Relaxed structures from a DFT study of Bi on Cu's site in Cu (Fm-3m)

They can include metastable forms and reference structures, such as a clean host or a free molecule. Learned potentials proposed many of the starting structures, and made any amorphous part.

A periodic cell (BiCu215), relaxed in r2SCAN:
216
Lattice="0 10.7276 10.7276 10.7276 0 10.7276 10.7276 10.7276 0" pbc="T T T"
Bi 0 0 0
Cu 1.887 1.887 0
Cu 3.609 3.609 0
Cu 5.364 5.364 0
Cu 7.119 7.119 0
Cu 8.841 8.841 0
Cu 3.603 1.806 1.806
Cu 1.806 3.603 1.806
Cu 5.372 3.582 1.794
Cu 3.582 5.372 1.794
Cu 7.146 5.356 1.794
Cu 5.356 7.146 1.794
Cu 8.922 7.125 1.806
Cu 7.125 8.922 1.806
Cu 1.887 0 1.887
Cu 0 1.887 1.887
Cu 10.728 8.841 1.887
Cu 8.841 10.728 1.887
Cu 3.609 0 3.609
Cu 1.806 1.806 3.603
Cu 5.372 1.794 3.582
Cu 0 3.609 3.609
Cu 3.586 3.586 3.586
Cu 7.152 3.576 3.576
Cu 1.794 5.372 3.582
Cu 5.364 5.364 3.58
Cu 8.934 5.356 3.582
Cu 7.141 7.141 3.586
Cu 10.728 7.119 3.609
Cu 3.576 7.152 3.576
Cu 5.356 8.934 3.582
Cu 8.922 8.922 3.603
Cu 7.119 10.728 3.609
Cu 10.728 10.728 3.597
Cu 5.364 0 5.364
Cu 3.582 1.794 5.372
Cu 7.146 1.794 5.356
Cu 1.794 3.582 5.372
Cu 5.364 3.58 5.364
Cu 8.934 3.582 5.356
Cu 0 5.364 5.364
Cu 3.58 5.364 5.364
Cu 7.148 5.364 5.364
Cu 10.728 5.364 5.364
Cu 1.794 7.146 5.356
Cu 5.364 7.148 5.364
Cu 8.934 7.146 5.372
Cu 3.582 8.934 5.356
Cu 7.146 8.934 5.372
Cu 10.728 8.935 5.368
Cu 5.364 10.728 5.364
Cu 8.935 10.728 5.368
Cu 12.521 10.728 5.368
Cu 10.728 12.521 5.368
Cu 7.119 0 7.119
Cu 5.356 1.794 7.146
Cu 8.922 1.806 7.125
Cu 7.141 3.586 7.141
Cu 10.728 3.609 7.119
Cu 1.794 5.356 7.146
Cu 5.364 5.364 7.148
Cu 8.934 5.372 7.146
Cu 0 7.119 7.119
Cu 3.586 7.141 7.141
Cu 1.806 8.922 7.125
Cu 5.372 8.934 7.146
Cu 3.609 10.728 7.119
Cu 3.576 3.576 7.152
Cu 7.152 7.152 7.152
Cu 10.728 7.152 7.152
Cu 14.304 7.152 7.152
Cu 8.94 8.94 7.153
Cu 12.516 8.94 7.153
Cu 7.152 10.728 7.152
Cu 10.728 10.728 7.151
Cu 14.303 10.728 7.152
Cu 8.94 12.516 7.153
Cu 12.516 12.516 7.153
Cu 7.152 14.304 7.152
Cu 10.728 14.303 7.152
Cu 8.841 0 8.841
Cu 10.728 1.887 8.841
Cu 0 8.841 8.841
Cu 1.887 10.728 8.841
Cu 7.125 1.806 8.922
Cu 5.356 3.582 8.934
Cu 8.922 3.603 8.922
Cu 3.582 5.356 8.934
Cu 7.146 5.372 8.934
Cu 10.728 5.368 8.935
Cu 1.806 7.125 8.922
Cu 5.372 7.146 8.934
Cu 8.94 7.153 8.94
Cu 12.516 7.153 8.94
Cu 3.603 8.922 8.922
Cu 7.153 8.94 8.94
Cu 10.728 8.941 8.941
Cu 14.302 8.94 8.94
Cu 5.368 10.728 8.935
Cu 8.941 10.728 8.941
Cu 12.515 10.728 8.941
Cu 16.087 10.728 8.935
Cu 7.153 12.516 8.94
Cu 10.728 12.515 8.941
Cu 14.302 12.516 8.94
Cu 8.94 14.302 8.94
Cu 12.516 14.302 8.94
Cu 10.728 16.087 8.935
Cu 8.841 1.887 10.728
Cu 7.119 3.609 10.728
Cu 10.728 3.597 10.728
Cu 5.364 5.364 10.728
Cu 8.935 5.368 10.728
Cu 12.521 5.368 10.728
Cu 3.609 7.119 10.728
Cu 7.152 7.152 10.728
Cu 10.728 7.151 10.728
Cu 14.303 7.152 10.728
Cu 1.887 8.841 10.728
Cu 5.368 8.935 10.728
Cu 8.941 8.941 10.728
Cu 12.515 8.941 10.728
Cu 16.087 8.935 10.728
Cu 3.597 10.728 10.728
Cu 7.151 10.728 10.728
Cu 10.728 10.728 10.728
Cu 14.304 10.728 10.728
Cu 17.858 10.728 10.728
Cu 5.368 12.521 10.728
Cu 8.941 12.515 10.728
Cu 12.515 12.515 10.728
Cu 16.087 12.521 10.728
Cu 7.152 14.303 10.728
Cu 10.728 14.304 10.728
Cu 14.303 14.303 10.728
Cu 8.935 16.087 10.728
Cu 12.521 16.087 10.728
Cu 10.728 17.858 10.728
Cu 10.728 5.368 12.521
Cu 8.94 7.153 12.516
Cu 12.516 7.153 12.516
Cu 7.153 8.94 12.516
Cu 10.728 8.941 12.515
Cu 14.302 8.94 12.516
Cu 5.368 10.728 12.521
Cu 8.941 10.728 12.515
Cu 12.515 10.728 12.515
Cu 16.087 10.728 12.521
Cu 7.153 12.516 12.516
Cu 10.728 12.515 12.515
Cu 14.302 12.516 12.516
Cu 17.853 12.533 12.533
Cu 8.94 14.302 12.516
Cu 12.516 14.302 12.516
Cu 16.083 14.309 12.522
Cu 19.649 14.33 12.533
Cu 10.728 16.087 12.521
Cu 14.309 16.083 12.522
Cu 17.874 16.1 12.522
Cu 12.533 17.853 12.533
Cu 16.1 17.874 12.522
Cu 14.33 19.649 12.533
Cu 7.152 7.152 14.304
Cu 10.728 7.152 14.303
Cu 8.94 8.94 14.302
Cu 12.516 8.94 14.302
Cu 7.152 10.728 14.303
Cu 10.728 10.728 14.304
Cu 14.303 10.728 14.303
Cu 8.94 12.516 14.302
Cu 12.516 12.516 14.302
Cu 16.083 12.522 14.309
Cu 19.649 12.533 14.33
Cu 10.728 14.303 14.303
Cu 14.304 14.304 14.304
Cu 17.869 14.314 14.314
Cu 12.522 16.083 14.309
Cu 16.091 16.091 14.308
Cu 19.661 16.1 14.309
Cu 14.314 17.869 14.314
Cu 12.533 19.649 14.33
Cu 16.1 19.661 14.309
Cu 10.728 8.935 16.087
Cu 8.935 10.728 16.087
Cu 12.521 10.728 16.087
Cu 10.728 12.521 16.087
Cu 14.309 12.522 16.083
Cu 17.874 12.522 16.1
Cu 12.522 14.309 16.083
Cu 16.091 14.308 16.091
Cu 19.661 14.309 16.1
Cu 14.308 16.091 16.091
Cu 17.875 16.091 16.091
Cu 12.522 17.874 16.1
Cu 16.091 17.875 16.091
Cu 19.661 17.874 16.083
Cu 14.309 19.661 16.1
Cu 17.874 19.661 16.083
Cu 10.728 10.728 17.858
Cu 12.533 12.533 17.853
Cu 16.1 12.522 17.874
Cu 14.314 14.314 17.869
Cu 12.522 16.1 17.874
Cu 16.091 16.091 17.875
Cu 19.661 16.083 17.874
Cu 17.869 17.869 17.869
Cu 19.649 19.649 17.853
Cu 16.083 19.661 17.874
Cu 14.33 12.533 19.649
Cu 12.533 14.33 19.649
Cu 19.649 17.853 19.649
Cu 17.853 19.649 19.649
Cu 16.1 14.309 19.661
Cu 14.309 16.1 19.661
Cu 17.874 16.083 19.661
Cu 16.083 17.874 19.661
